Relaxed structures: ZrNiB4

Films of ZrNiB4 were cut with (010) or (110) faces. Each has the bulk's composition, and bare surfaces. Indices refer to the conventional cell of the ordered crystal (Cmmm). The in-plane lattice was held at the bulk's, and all atoms relaxed.

The (010) surface of ZrNiB4 (Cmmm), 9.1 Å film, relaxed in r2SCAN:
24
Lattice="3.2722 0 0 0 7.1284 0 0 0 21.1231" pbc="T T F"
Zr 0 3.564 6.698
B 1.636 1.649 6.906
B 1.636 5.48 6.906
B 1.636 0 7.082
Ni 0 1.285 8.325
B 1.636 2.698 8.349
B 1.636 4.431 8.349
Ni 0 5.843 8.325
B 1.636 0 8.986
B 1.636 1.598 9.725
B 1.636 5.53 9.725
Zr 0 3.564 10.163
Zr 0 0 10.96
B 1.636 1.966 11.398
B 1.636 5.163 11.398
B 1.636 3.564 12.137
B 1.636 0.867 12.774
Ni 0 2.279 12.798
Ni 0 4.849 12.798
B 1.636 6.262 12.774
B 1.636 3.564 14.041
B 1.636 1.915 14.217
B 1.636 5.213 14.217
Zr 0 0 14.425

The (010) surface of ZrNiB4 (Cmmm), 9.1 Å film, relaxed in PBEsol:
24
Lattice="3.2413 0 0 0 7.1077 0 0 0 21.1231" pbc="T T F"
Zr 0 3.554 6.719
B 1.621 1.65 6.919
B 1.621 5.458 6.919
B 1.621 0 7.089
Ni 0 1.281 8.331
Ni 0 5.827 8.331
B 1.621 2.691 8.356
B 1.621 4.416 8.356
B 1.621 0 8.987
B 1.621 1.594 9.729
B 1.621 5.514 9.729
Zr 0 3.554 10.163
Zr 0 0 10.96
B 1.621 1.96 11.394
B 1.621 5.148 11.394
B 1.621 3.554 12.136
B 1.621 0.863 12.767
Ni 0 2.273 12.792
Ni 0 4.835 12.792
B 1.621 6.245 12.767
B 1.621 3.554 14.034
B 1.621 1.904 14.204
B 1.621 5.204 14.204
Zr 0 0 14.404

The (110) surface of ZrNiB4 (Cmmm), 11.2 Å film, relaxed in r2SCAN:
24
Lattice="3.2722 0 0 0 5.7866 0 0 0 22.8905" pbc="T T F"
B 1.636 3.568 6.47
B 1.636 5.229 6.551
Zr 0 1.388 7.014
Ni 0 4.379 7.714
B 1.636 2.927 8.049
B 1.636 5.712 8.302
B 1.636 1.483 8.981
B 1.636 4.263 9.176
Ni 0 2.795 9.641
Zr 0 5.775 10.336
B 1.636 1.942 10.773
B 1.636 3.728 10.799
B 1.636 0.846 12.118
B 1.636 4.847 12.091
Zr 0 2.799 12.555
Ni 0 5.779 13.25
B 1.636 4.312 13.715
B 1.636 1.305 13.91
B 1.636 2.862 14.588
B 1.636 5.647 14.841
Ni 0 4.195 15.176
Zr 0 1.399 15.877
B 1.636 3.345 16.34
B 1.636 5.006 16.42

The (110) surface of ZrNiB4 (Cmmm), 11.2 Å film, relaxed in PBEsol:
24
Lattice="3.2413 0 0 0 5.7683 0 0 0 22.8905" pbc="T T F"
B 1.621 3.548 6.476
B 1.621 5.216 6.562
Zr 0 1.394 7.043
Ni 0 4.365 7.72
B 1.621 2.919 8.062
B 1.621 5.699 8.3
B 1.621 1.477 9
B 1.621 4.251 9.181
Ni 0 2.79 9.646
Zr 0 5.757 10.337
B 1.621 1.934 10.773
B 1.621 3.714 10.803
B 1.621 0.845 12.117
B 1.621 4.834 12.087
Zr 0 2.79 12.554
Ni 0 5.757 13.245
B 1.621 4.296 13.709
B 1.621 1.302 13.89
B 1.621 2.849 14.591
B 1.621 5.628 14.828
Ni 0 4.182 15.171
Zr 0 1.385 15.847
B 1.621 3.331 16.328
B 1.621 4.999 16.415
